Relaxed structures from a DFT study of these cases:
- a Si dangling bond (backed by two O and one Si) with added H near the interface of SiO2 on Si(111)
- a Si dangling bond (backed by two O and one Si) near the interface of SiO2 on Si(111)

They can include metastable forms and reference structures, such as a clean host or a free molecule. Learned potentials proposed many of the starting structures, and made any amorphous part.

A periodic cell (H7O85Si182, net moment 1 μB), relaxed in r2SCAN:
274
Lattice="11.5491 0 0 0 13.3358 0 -0.2515 0.7446 30.4363" pbc="T T T"
Si 7.611 0.196 0.633
Si 9.54 3.624 0.551
Si 11.437 0.281 0.68
Si 1.954 3.449 0.726
Si 0.031 6.897 0.722
Si 3.752 6.934 0.725
Si 1.855 10.272 0.709
Si 5.607 10.331 0.684
Si 9.588 10.257 0.658
Si 3.779 0.386 0.766
Si 5.671 3.596 0.799
Si 7.615 6.851 0.833
Si 7.591 9.164 1.338
Si 7.644 2.458 1.376
Si 11.457 2.506 1.427
Si 1.848 12.518 1.421
Si 1.898 5.715 1.473
Si 9.609 5.806 1.471
Si 11.493 9.134 1.475
Si 3.754 9.151 1.515
Si 5.673 12.522 1.494
Si 9.541 12.467 1.462
Si 5.655 5.814 1.562
Si 3.818 2.497 1.738
Si 7.62 9.153 3.743
Si 7.644 2.469 3.768
Si 11.473 2.49 3.806
Si 1.879 5.771 3.837
Si 9.585 5.801 3.826
Si 11.481 9.137 3.828
Si 1.849 12.494 3.799
Si 5.692 12.495 3.849
Si 9.548 12.471 3.816
Si 5.682 5.818 3.893
Si 3.778 9.149 3.861
Si 3.794 2.483 4.029
Si 1.826 1.359 4.649
Si 9.553 1.361 4.589
Si 7.636 4.696 4.579
Si 11.492 4.694 4.63
Si 1.853 8.011 4.605
Si 9.538 8.038 4.586
Si 5.716 8.052 4.625
Si 3.761 11.381 4.626
Si 7.62 11.358 4.595
Si 11.478 11.368 4.6
Si 5.744 1.363 4.665
Si 3.781 4.714 4.722
Si 9.562 1.345 6.95
Si 7.658 4.694 6.939
Si 1.837 1.355 7.008
Si 5.73 1.358 7.011
Si -0.038 4.7 6.977
Si 1.863 8.019 6.962
Si 5.727 8.041 6.986
Si 9.551 8.036 6.961
Si 3.774 11.372 6.988
Si 7.633 11.357 6.96
Si 11.479 11.362 6.961
Si 3.8 4.705 7.051
Si 9.582 3.571 7.691
Si 1.843 10.242 7.748
Si 7.644 0.234 7.769
Si 11.461 0.235 7.78
Si 3.781 0.258 7.784
Si 1.861 3.583 7.785
Si 5.746 3.586 7.771
Si 3.793 6.936 7.776
Si 7.643 6.913 7.776
Si 11.483 6.928 7.756
Si 5.706 10.264 7.77
Si 9.556 10.255 7.764
H 8.082 4.471 9.542
Si 9.408 3.676 10.047
Si 11.434 0.259 10.14
Si 1.824 3.596 10.133
Si 5.726 3.579 10.122
Si -0.029 6.949 10.12
Si 3.801 6.926 10.124
Si 1.832 10.252 10.104
Si 5.697 10.271 10.13
Si 9.558 10.263 10.133
Si 7.626 13.546 10.125
Si 3.77 0.271 10.152
Si 7.646 6.947 10.151
Si 7.609 2.409 10.926
Si 3.776 2.516 10.893
Si 11.422 2.502 10.883
Si 1.88 5.816 10.918
Si 5.716 5.8 10.919
Si 9.598 5.885 10.924
Si 3.765 9.153 10.884
Si 7.627 9.176 10.924
Si 1.83 12.472 10.885
Si 5.691 12.478 10.941
Si -0.082 9.149 10.951
Si 9.527 12.468 10.969
Si -0.103 2.495 13.229
Si 3.806 2.542 13.241
Si 3.762 9.155 13.226
Si 1.825 12.447 13.232
Si 7.657 2.451 13.265
Si 1.882 5.816 13.282
Si 5.691 5.797 13.279
Si 9.593 5.84 13.261
Si -0.097 9.133 13.33
Si 7.637 9.173 13.289
Si 5.703 12.485 13.309
Si 9.501 12.483 13.346
Si 1.871 1.375 13.842
Si 7.667 4.696 13.944
Si 5.702 1.4 14.037
Si -0.049 4.704 14.043
Si 5.694 8.046 13.961
Si 3.761 11.36 14.034
Si 9.568 1.381 14.138
Si 1.867 8.035 14.063
Si 9.51 8.023 14.147
Si 11.428 11.371 14.079
Si 3.771 4.727 14.194
Si 7.586 11.356 14.208
Si 1.914 1.35 16.129
Si 7.696 4.66 16.259
Si 5.69 8.045 16.279
Si 5.704 1.412 16.379
Si -0.018 4.715 16.39
Si 1.881 8.038 16.419
Si 3.734 11.346 16.382
Si 11.373 11.364 16.439
Si 9.601 1.407 16.531
Si 9.474 7.95 16.541
Si 3.773 4.734 16.643
Si 7.546 11.335 16.636
Si 3.784 13.587 17.039
Si 1.764 10.276 17.111
Si 0.063 13.621 17.084
Si 1.814 3.453 17.166
Si 5.802 3.641 17.168
Si 7.447 6.793 17.17
Si -0.041 6.932 17.183
Si 7.598 13.649 17.191
Si 9.616 3.68 17.254
Si 3.85 7.051 17.323
Si 5.551 10.158 17.293
Si 9.492 10.164 17.327
H 3.723 13.623 18.518
O 1.53 2.995 18.744
O 6.916 6.47 18.725
O 1.651 10.313 18.745
O 0.546 13.788 18.664
O 7.41 0.548 18.817
O 6.154 3.87 18.775
O 9.734 3.913 18.894
O 4.13 7.441 18.929
O 5.232 9.854 18.907
O 9.57 9.937 18.974
Si 0.159 6.834 19.514
Si 1.196 1.635 19.564
Si 6.565 5.172 19.661
H 1.195 5.846 19.897
Si 4.53 8.727 19.873
O 10.239 6.294 20.047
O 0.591 8.295 20.13
O 7.98 11.67 20.058
Si 9.524 4.834 20.224
Si 1.608 9.569 20.169
Si 8.027 13.277 20.165
O 2.536 1.092 20.284
Si 8.904 10.385 20.379
O 9.539 13.794 20.355
O 7.93 4.904 20.485
O 3.133 9.191 20.547
O 0.122 1.924 20.729
O 5.305 5.376 20.669
O 5.529 8.49 21.148
O 7.985 9.247 21.059
O 1.108 10.658 21.242
Si 10.634 0.91 21.447
O 10.039 10.753 21.447
O 7.202 13.758 21.432
O 4.775 1.396 21.544
O 10.161 4.184 21.54
Si 3.177 1.468 21.709
Si -0.125 11.311 22.036
O -0.145 12.923 21.956
O 2.726 2.966 22.145
Si 6.707 9.174 22.053
Si 5.184 5.523 22.277
Si 6.034 0.881 22.404
O 1.371 6.813 22.593
O 6.301 10.651 22.587
O 10.005 1.798 22.654
O 6.631 6.116 22.669
O 3.929 6.453 22.744
Si 10.44 3.357 22.884
O 2.663 13.777 22.861
H 0.588 7.219 22.969
O 5.115 4.118 23.076
O 0.432 3.417 23.271
O 5.565 13.003 23.333
O 6.623 2.028 23.36
Si 2 3.391 23.538
O 7.088 8.428 23.462
Si 2.549 6.348 23.608
O -0.008 10.859 23.569
Si 6.037 11.575 23.884
Si 7.013 6.908 24.01
Si 5.999 3.283 24.136
O 9.698 4.036 24.134
O 2.456 4.815 24.082
Si 2.28 0.71 24.422
O 8.415 6.348 24.628
O 2.367 2.3 24.674
O 0.755 13.613 24.68
O 7.221 4.078 24.799
O 4.823 11.042 24.801
O 7.34 11.747 24.845
O 2.299 10.877 24.942
H 9.866 13.072 24.857
O 5.782 6.62 25.048
O 2.383 7.167 25.005
Si 0.716 10.59 24.974
Si 8.639 4.784 25.064
O 0.573 9.027 25.301
O 5.037 2.834 25.353
O 3.31 13.243 25.373
Si 3.548 11.655 25.585
Si 11.107 13.067 25.627
Si 1.476 7.946 26.091
O 0.024 11.563 26.065
Si 7.548 11.983 26.437
O 9.082 4.674 26.616
Si 5.726 6.262 26.634
O 7.533 13.554 26.814
Si 5.086 3.24 26.918
O 8.949 11.302 26.885
O 10.922 13.988 26.93
O 5.791 4.698 27.024
O 0.356 7.128 26.955
O 7.04 7.018 27.149
O 2.48 8.608 27.179
O 3.762 11.427 27.176
O 4.358 6.793 27.276
O 6.372 11.271 27.257
O 3.623 3.305 27.572
O 5.91 2.117 27.724
O 8.474 2.43 27.805
O 10.928 3.167 27.798
O 10.638 9.372 27.784
Si 7.305 1.35 27.946
O 1.552 1.763 27.907
Si 9.414 3.726 27.888
Si -0.048 1.667 28.03
Si 3.766 8.09 28.016
O 4.915 9.219 28.018
Si 5.029 10.829 27.995
O 9.474 7.05 28.081
Si 10.915 7.784 28.066
Si 9.316 10.272 28.075
O 8.072 9.237 28.231
Si 7.974 7.625 28.281
Si 2.681 2.622 28.68
O 9.218 4.452 29.327
O 9.474 11.104 29.448
O 7.324 14.049 29.43
O 11.07 1.082 29.473
O 0.021 7.609 29.525
O 3.369 7.702 29.52
O 5.074 11.35 29.514
O 3.509 1.565 29.6
O 1.981 3.803 29.566
O 7.28 7.219 29.666
H 1.624 10.968 29.652
H 5.252 4.358 29.754

A periodic cell (H7O85Si182, net moment 1 μB), relaxed in r2SCAN:
274
Lattice="11.5491 0 0 0 13.3358 0 -0.2515 0.7446 30.4363" pbc="T T T"
Si 9.531 3.626 0.549
Si 7.604 0.199 0.633
Si 11.428 0.284 0.68
Si 1.945 3.452 0.724
Si 0.021 6.902 0.719
Si 3.742 6.933 0.726
Si 1.842 10.275 0.707
Si 5.597 10.333 0.679
Si 9.578 10.262 0.659
Si 3.771 0.389 0.764
Si 5.662 3.599 0.8
Si 7.605 6.853 0.832
Si 7.581 9.167 1.335
Si 7.635 2.461 1.376
Si 11.447 2.509 1.426
Si 1.839 12.521 1.42
Si 1.884 5.717 1.473
Si 9.601 5.809 1.467
Si 11.481 9.137 1.477
Si 3.742 9.154 1.508
Si 5.664 12.523 1.489
Si 9.533 12.472 1.466
Si 5.647 5.817 1.565
Si 3.808 2.5 1.736
Si 7.607 9.157 3.741
Si 7.637 2.472 3.768
Si 11.461 2.494 3.806
Si 1.86 5.774 3.837
Si 9.579 5.805 3.821
Si 11.466 9.141 3.83
Si 1.839 12.498 3.797
Si 5.682 12.494 3.843
Si 9.539 12.479 3.821
Si 5.676 5.821 3.896
Si 3.763 9.151 3.855
Si 3.782 2.487 4.027
Si 1.814 1.363 4.648
Si 9.544 1.368 4.6
Si 7.636 4.699 4.577
Si 11.476 4.694 4.64
Si 1.839 8.015 4.605
Si 9.523 8.04 4.588
Si 5.701 8.057 4.621
Si 3.751 11.383 4.623
Si 7.611 11.361 4.593
Si 11.468 11.373 4.6
Si 5.734 1.363 4.654
Si 3.767 4.721 4.71
Si 7.618 4.697 6.937
Si 5.713 1.338 6.997
Si 1.824 1.357 7.007
Si 9.545 1.368 6.965
Si 3.752 4.715 7.036
Si 11.463 4.698 6.992
Si 1.842 8.023 6.962
Si 9.528 8.033 6.965
Si 5.704 8.052 6.98
Si 3.759 11.371 6.986
Si 7.623 11.359 6.959
Si 11.465 11.369 6.961
Si 5.692 3.575 7.707
Si 1.829 10.245 7.748
Si 7.636 0.237 7.77
Si 11.447 0.243 7.784
Si 3.766 0.255 7.781
Si 1.829 3.586 7.784
Si 9.529 3.588 7.754
Si 3.773 6.943 7.776
Si 7.607 6.916 7.774
Si 11.462 6.928 7.757
Si 5.694 10.27 7.769
Si 9.545 10.256 7.763
H 7.131 4.507 9.46
Si 3.789 0.276 10.149
Si 11.459 0.253 10.144
Si 1.871 3.599 10.131
Si 9.56 3.591 10.109
Si 5.859 3.668 10.069
Si -0.074 6.931 10.12
Si 3.761 6.946 10.126
Si 7.61 6.944 10.149
Si 1.831 10.25 10.104
Si 5.706 10.271 10.129
Si 9.564 10.269 10.132
Si 7.638 13.557 10.125
Si 7.683 2.425 10.921
Si -0.069 2.489 10.89
Si 3.828 2.53 10.879
Si 1.853 5.819 10.918
Si 9.549 5.823 10.89
Si -0.085 9.139 10.947
Si 3.765 9.167 10.885
Si 7.64 9.176 10.922
Si 1.845 12.468 10.885
Si 5.707 12.481 10.939
Si 5.666 5.856 10.958
Si 9.54 12.475 10.967
Si -0.069 2.49 13.235
Si 3.84 2.554 13.233
Si 9.586 5.835 13.237
Si 3.766 9.159 13.227
Si 1.839 12.45 13.232
Si 7.676 2.455 13.261
Si 1.88 5.819 13.282
Si 5.686 5.808 13.307
Si -0.093 9.135 13.327
Si 7.646 9.176 13.286
Si 5.713 12.487 13.308
Si 9.511 12.488 13.345
Si 1.903 1.379 13.842
Si 7.669 4.697 13.945
Si 5.724 1.402 14.034
Si -0.052 4.706 14.033
Si 5.701 8.059 13.969
Si 3.772 11.363 14.036
Si 9.59 1.386 14.134
Si 1.871 8.038 14.062
Si 9.515 8.016 14.137
Si -0.111 11.374 14.076
Si 3.769 4.731 14.202
Si 7.596 11.359 14.205
Si 1.939 1.354 16.13
Si 7.701 4.663 16.259
Si 5.697 8.053 16.285
Si 5.719 1.415 16.376
Si -0.015 4.719 16.382
Si 1.887 8.042 16.418
Si 3.744 11.349 16.385
Si 11.382 11.366 16.435
Si 9.614 1.411 16.527
Si 9.481 7.95 16.533
Si 3.777 4.737 16.649
Si 7.555 11.338 16.633
Si 3.802 13.589 17.045
Si 1.772 10.28 17.111
Si 0.077 13.625 17.076
Si 1.818 3.458 17.163
Si 5.808 3.644 17.168
Si 7.454 6.795 17.17
Si -0.036 6.934 17.18
Si 7.613 13.652 17.188
Si 9.623 3.683 17.252
Si 3.856 7.056 17.323
Si 5.559 10.164 17.298
Si 9.499 10.164 17.321
H 3.752 13.625 18.525
O 0.555 0.455 18.657
O 1.524 3.002 18.741
O 6.921 6.473 18.725
O 1.656 10.317 18.744
O 7.42 0.552 18.813
O 6.159 3.872 18.775
O 9.738 3.916 18.893
O 4.135 7.447 18.929
O 5.239 9.86 18.912
O 9.57 9.935 18.969
Si 0.164 6.835 19.511
Si 1.199 1.639 19.56
Si 6.57 5.174 19.661
H 1.2 5.848 19.893
Si 4.534 8.732 19.874
O 10.244 6.296 20.046
O 0.597 8.297 20.126
O 7.981 11.671 20.055
Si 9.528 4.837 20.223
Si 1.613 9.571 20.169
Si 8.03 13.278 20.163
O 2.541 1.102 20.279
Si 8.906 10.386 20.374
O 9.542 13.792 20.355
O 7.934 4.907 20.485
O 3.138 9.194 20.548
O 0.124 1.923 20.726
O 5.308 5.378 20.668
O 5.533 8.491 21.149
O 7.989 9.249 21.058
O 1.112 10.659 21.243
Si 10.638 0.91 21.446
O 10.043 10.756 21.439
O 7.202 13.761 21.427
O 4.776 1.401 21.543
O 10.165 4.186 21.538
Si 3.178 1.474 21.707
Si -0.123 11.312 22.033
O -0.141 12.924 21.957
O 2.726 2.971 22.144
Si 6.711 9.176 22.052
Si 5.185 5.525 22.276
Si 6.035 0.883 22.401
O 1.371 6.811 22.59
O 6.305 10.652 22.585
O 10.007 1.799 22.653
O 6.632 6.118 22.668
O 3.929 6.453 22.744
Si 10.441 3.359 22.883
O 2.661 13.782 22.857
H 0.585 7.213 22.966
O 5.117 4.119 23.075
O 0.433 3.419 23.273
O 5.564 13.004 23.327
O 6.623 2.028 23.36
Si 2.001 3.393 23.538
O 7.092 8.43 23.461
Si 2.549 6.35 23.608
O -0.013 10.857 23.566
Si 6.036 11.577 23.88
Si 7.014 6.91 24.009
Si 5.998 3.284 24.136
O 9.697 4.038 24.131
O 2.456 4.817 24.085
Si 2.28 0.712 24.418
O 8.415 6.35 24.628
O 2.369 2.301 24.672
O 0.755 13.616 24.678
O 7.22 4.079 24.799
O 4.82 11.042 24.795
O 7.338 11.749 24.843
O 2.296 10.878 24.936
H 9.865 13.075 24.855
O 5.781 6.623 25.046
O 2.379 7.17 25.004
Si 0.713 10.592 24.972
Si 8.639 4.785 25.063
O 0.569 9.029 25.302
O 5.036 2.836 25.353
O 3.31 13.243 25.368
Si 3.545 11.654 25.579
Si 11.106 13.07 25.624
Si 1.472 7.947 26.09
O 0.022 11.566 26.062
Si 7.542 11.984 26.436
O 9.081 4.676 26.614
Si 5.723 6.266 26.631
O 7.52 13.554 26.815
Si 5.082 3.245 26.918
O 8.944 11.306 26.886
O 10.92 13.991 26.928
O 5.789 4.702 27.023
O 0.349 7.13 26.953
O 7.036 7.025 27.147
O 2.474 8.607 27.181
O 3.758 11.424 27.169
O 4.354 6.795 27.272
O 6.366 11.265 27.252
O 3.618 3.31 27.571
O 5.905 2.122 27.727
O 8.47 2.429 27.798
O 10.924 3.169 27.799
O 10.632 9.376 27.783
Si 7.3 1.353 27.946
O 1.548 1.767 27.906
Si 9.409 3.727 27.886
Si -0.052 1.669 28.029
Si 3.76 8.087 28.017
O 4.907 9.219 28.026
Si 5.022 10.828 27.993
O 9.469 7.054 28.083
Si 10.909 7.788 28.064
Si 9.311 10.277 28.077
O 8.068 9.241 28.237
Si 7.968 7.629 28.283
Si 2.675 2.628 28.678
O 9.208 4.451 29.325
O 9.469 11.11 29.449
O 7.322 14.053 29.43
O 11.065 1.083 29.472
O 0.017 7.616 29.523
O 3.363 7.692 29.52
O 5.068 11.356 29.509
O 3.504 1.571 29.599
O 1.974 3.807 29.565
O 7.27 7.221 29.664
H 1.605 10.972 29.65
H 5.244 4.363 29.755

A periodic cell (H7O85Si182, net moment 1 μB), relaxed in r2SCAN:
274
Lattice="11.5491 0 0 0 13.3358 0 -0.2515 0.7446 30.4363" pbc="T T T"
Si 9.537 3.628 0.548
Si 7.609 0.202 0.633
Si 11.434 0.288 0.681
Si 1.951 3.455 0.727
Si 0.027 6.903 0.72
Si 3.747 6.935 0.726
Si 1.85 10.283 0.696
Si 5.605 10.34 0.678
Si 9.585 10.267 0.655
Si 3.777 0.393 0.767
Si 5.668 3.602 0.8
Si 7.611 6.856 0.832
Si 7.588 9.172 1.331
Si 7.64 2.463 1.374
Si 11.453 2.513 1.429
Si 1.845 12.525 1.42
Si 1.891 5.72 1.477
Si 9.606 5.811 1.469
Si 11.491 9.143 1.467
Si 3.747 9.159 1.5
Si 5.67 12.529 1.495
Si 9.539 12.476 1.467
Si 5.653 5.819 1.565
Si 3.815 2.504 1.739
Si 7.615 9.164 3.736
Si 7.642 2.47 3.765
Si 11.469 2.498 3.808
Si 1.87 5.776 3.841
Si 9.583 5.805 3.824
Si 11.479 9.147 3.819
Si 3.768 9.158 3.845
Si 1.846 12.503 3.797
Si 5.689 12.504 3.85
Si 9.546 12.485 3.822
Si 5.682 5.821 3.897
Si 3.79 2.491 4.03
Si 9.551 1.374 4.603
Si 7.638 4.692 4.578
Si 11.485 4.699 4.64
Si 1.847 8.019 4.601
Si 9.536 8.047 4.571
Si 5.705 8.063 4.607
Si 3.758 11.387 4.622
Si 7.618 11.367 4.593
Si 11.476 11.376 4.598
Si 1.822 1.367 4.65
Si 5.741 1.372 4.668
Si 3.776 4.723 4.719
Si 7.64 4.72 6.938
Si 9.559 8.06 6.943
Si 1.833 1.365 7.01
Si 5.73 1.375 7.015
Si 9.551 1.381 6.97
Si 3.78 4.715 7.047
Si 11.485 4.705 6.99
Si 1.855 8.032 6.958
Si 5.7 8.071 6.963
Si 3.768 11.386 6.985
Si 7.63 11.369 6.959
Si 11.476 11.38 6.959
Si 7.626 6.957 7.705
Si 1.838 10.254 7.747
Si 7.642 0.247 7.771
Si 3.78 0.27 7.783
Si 11.455 0.252 7.784
Si 1.847 3.592 7.789
Si 5.728 3.61 7.77
Si 9.549 3.607 7.758
Si 3.782 6.945 7.773
Si 11.477 6.935 7.752
Si 5.7 10.28 7.765
Si 9.556 10.27 7.759
H 7.614 5.252 9.515
Si 1.855 3.578 10.137
Si 5.723 3.594 10.121
Si 9.571 3.596 10.114
Si 7.624 6.79 10.083
Si -0.044 6.94 10.117
Si 3.769 6.936 10.123
Si 1.836 10.241 10.104
Si 9.557 10.249 10.128
Si 5.714 10.251 10.124
Si 7.636 13.578 10.124
Si 11.456 13.566 10.145
Si 3.781 13.583 10.151
Si -0.082 2.463 10.894
Si 3.801 2.492 10.894
Si 7.651 2.47 10.893
Si 1.865 5.802 10.919
Si 9.616 5.814 10.917
Si -0.079 9.139 10.949
Si 7.64 9.136 10.913
Si 3.768 9.155 10.886
Si 1.841 12.449 10.888
Si 5.717 12.469 10.937
Si 5.642 5.794 10.951
Si 9.525 12.465 10.965
Si -0.076 2.473 13.239
Si 3.819 2.529 13.244
Si 7.667 2.453 13.242
Si 3.766 9.148 13.227
Si 1.834 12.436 13.236
Si 1.882 5.807 13.284
Si 5.683 5.792 13.302
Si 9.594 5.827 13.257
Si -0.094 9.126 13.329
Si 7.644 9.151 13.278
Si 5.712 12.475 13.305
Si 9.506 12.475 13.342
Si 1.89 1.359 13.859
Si 7.667 4.688 13.944
Si 5.72 1.393 14.028
Si -0.046 4.689 14.041
Si 5.697 8.041 13.966
Si 3.77 11.351 14.036
Si 9.575 1.377 14.127
Si 1.871 8.027 14.063
Si 9.517 8.008 14.145
Si -0.115 11.364 14.078
Si 3.766 4.713 14.204
Si 7.593 11.342 14.197
Si 1.931 1.338 16.143
Si 7.698 4.653 16.259
Si 5.695 8.039 16.283
Si 5.717 1.405 16.371
Si -0.015 4.706 16.388
Si 1.885 8.032 16.419
Si 3.742 11.338 16.384
Si 11.378 11.356 16.437
Si 9.607 1.401 16.522
Si 9.48 7.941 16.539
Si 7.552 11.324 16.627
Si 3.774 4.724 16.651
Si 3.802 13.578 17.047
Si 1.769 10.27 17.111
Si 0.069 13.614 17.083
Si 1.816 3.445 17.171
Si 5.806 3.632 17.168
Si 7.452 6.784 17.171
Si -0.036 6.923 17.182
Si 7.609 13.64 17.184
Si 9.619 3.672 17.253
Si 3.854 7.044 17.324
Si 5.557 10.151 17.295
Si 9.497 10.155 17.323
H 3.76 13.612 18.527
O 1.52 2.992 18.748
O 6.918 6.462 18.725
O 1.652 10.309 18.744
O 0.539 13.783 18.666
O 7.418 0.538 18.809
O 6.158 3.861 18.776
O 9.734 3.903 18.893
O 4.133 7.436 18.929
O 5.237 9.848 18.909
O 9.569 9.931 18.971
Si 0.162 6.825 19.513
Si 1.192 1.629 19.565
Si 6.567 5.163 19.662
H 1.199 5.84 19.896
Si 4.532 8.722 19.873
O 10.242 6.284 20.045
O 0.593 8.289 20.126
O 7.979 11.664 20.061
Si 9.526 4.825 20.224
Si 1.609 9.563 20.169
Si 8.028 13.271 20.163
O 2.535 1.088 20.28
Si 8.904 10.378 20.377
O 9.539 13.786 20.357
O 7.932 4.897 20.486
O 3.135 9.185 20.546
O 0.122 1.916 20.735
O 5.306 5.368 20.668
O 5.529 8.484 21.149
O 7.986 9.239 21.057
O 1.109 10.651 21.243
Si 10.633 0.902 21.45
O 10.04 10.745 21.444
O 7.198 13.76 21.424
O 4.774 1.396 21.54
O 10.162 4.176 21.539
Si 3.175 1.466 21.705
Si -0.125 11.303 22.035
O -0.145 12.915 21.959
O 2.723 2.964 22.141
Si 6.708 9.168 22.052
Si 5.183 5.518 22.276
Si 6.032 0.879 22.399
O 1.371 6.815 22.593
O 6.304 10.645 22.585
O 10.002 1.79 22.657
O 6.63 6.112 22.667
O 3.928 6.448 22.743
Si 10.439 3.349 22.885
O 2.662 13.776 22.858
H 0.589 7.223 22.971
O 5.114 4.114 23.076
O 0.431 3.407 23.273
O 5.562 12.997 23.323
O 6.618 2.022 23.361
Si 1.999 3.387 23.536
O 7.091 8.423 23.46
Si 2.548 6.346 23.608
O -0.011 10.851 23.569
Si 6.037 11.572 23.879
Si 7.014 6.903 24.007
Si 5.997 3.279 24.137
O 9.699 4.031 24.133
O 2.451 4.813 24.08
Si 2.282 0.708 24.419
O 8.416 6.344 24.625
O 2.373 2.298 24.671
O 0.757 13.612 24.679
O 7.221 4.073 24.797
O 4.823 11.038 24.796
O 7.339 11.749 24.841
O 2.299 10.875 24.937
H 9.868 13.073 24.86
O 5.783 6.617 25.046
O 2.383 7.163 25.006
Si 0.716 10.588 24.974
Si 8.639 4.78 25.062
O 0.574 9.025 25.303
O 5.037 2.835 25.357
O 3.313 13.24 25.368
Si 3.548 11.651 25.58
Si 11.11 13.067 25.628
Si 1.476 7.943 26.092
O 0.025 11.562 26.064
Si 7.544 11.98 26.434
O 9.079 4.673 26.615
Si 5.728 6.265 26.633
O 7.523 13.55 26.816
Si 5.088 3.245 26.921
O 8.947 11.301 26.882
O 10.927 13.987 26.932
O 5.796 4.702 27.026
O 0.354 7.127 26.956
O 7.039 7.028 27.147
O 2.479 8.605 27.181
O 6.37 11.259 27.248
O 3.761 11.423 27.171
O 4.36 6.796 27.274
O 3.624 3.313 27.575
O 5.91 2.121 27.728
O 8.476 2.425 27.8
O 10.928 3.169 27.795
O 10.637 9.374 27.786
Si 7.304 1.349 27.947
O 1.554 1.769 27.908
Si 9.412 3.724 27.885
Si -0.047 1.67 28.03
Si 3.764 8.086 28.02
O 4.909 9.22 28.036
Si 5.027 10.829 27.995
O 9.472 7.053 28.082
Si 10.913 7.786 28.066
Si 9.315 10.277 28.076
O 8.073 9.241 28.24
Si 7.973 7.628 28.283
Si 2.68 2.63 28.681
O 9.214 4.45 29.325
O 9.474 11.116 29.445
O 7.325 14.05 29.431
O 11.07 1.088 29.474
O 0.02 7.61 29.524
O 3.364 7.687 29.521
O 5.078 11.366 29.508
O 3.51 1.574 29.602
O 1.979 3.81 29.568
H 1.615 10.986 29.64
O 7.275 7.219 29.665
H 5.247 4.366 29.755
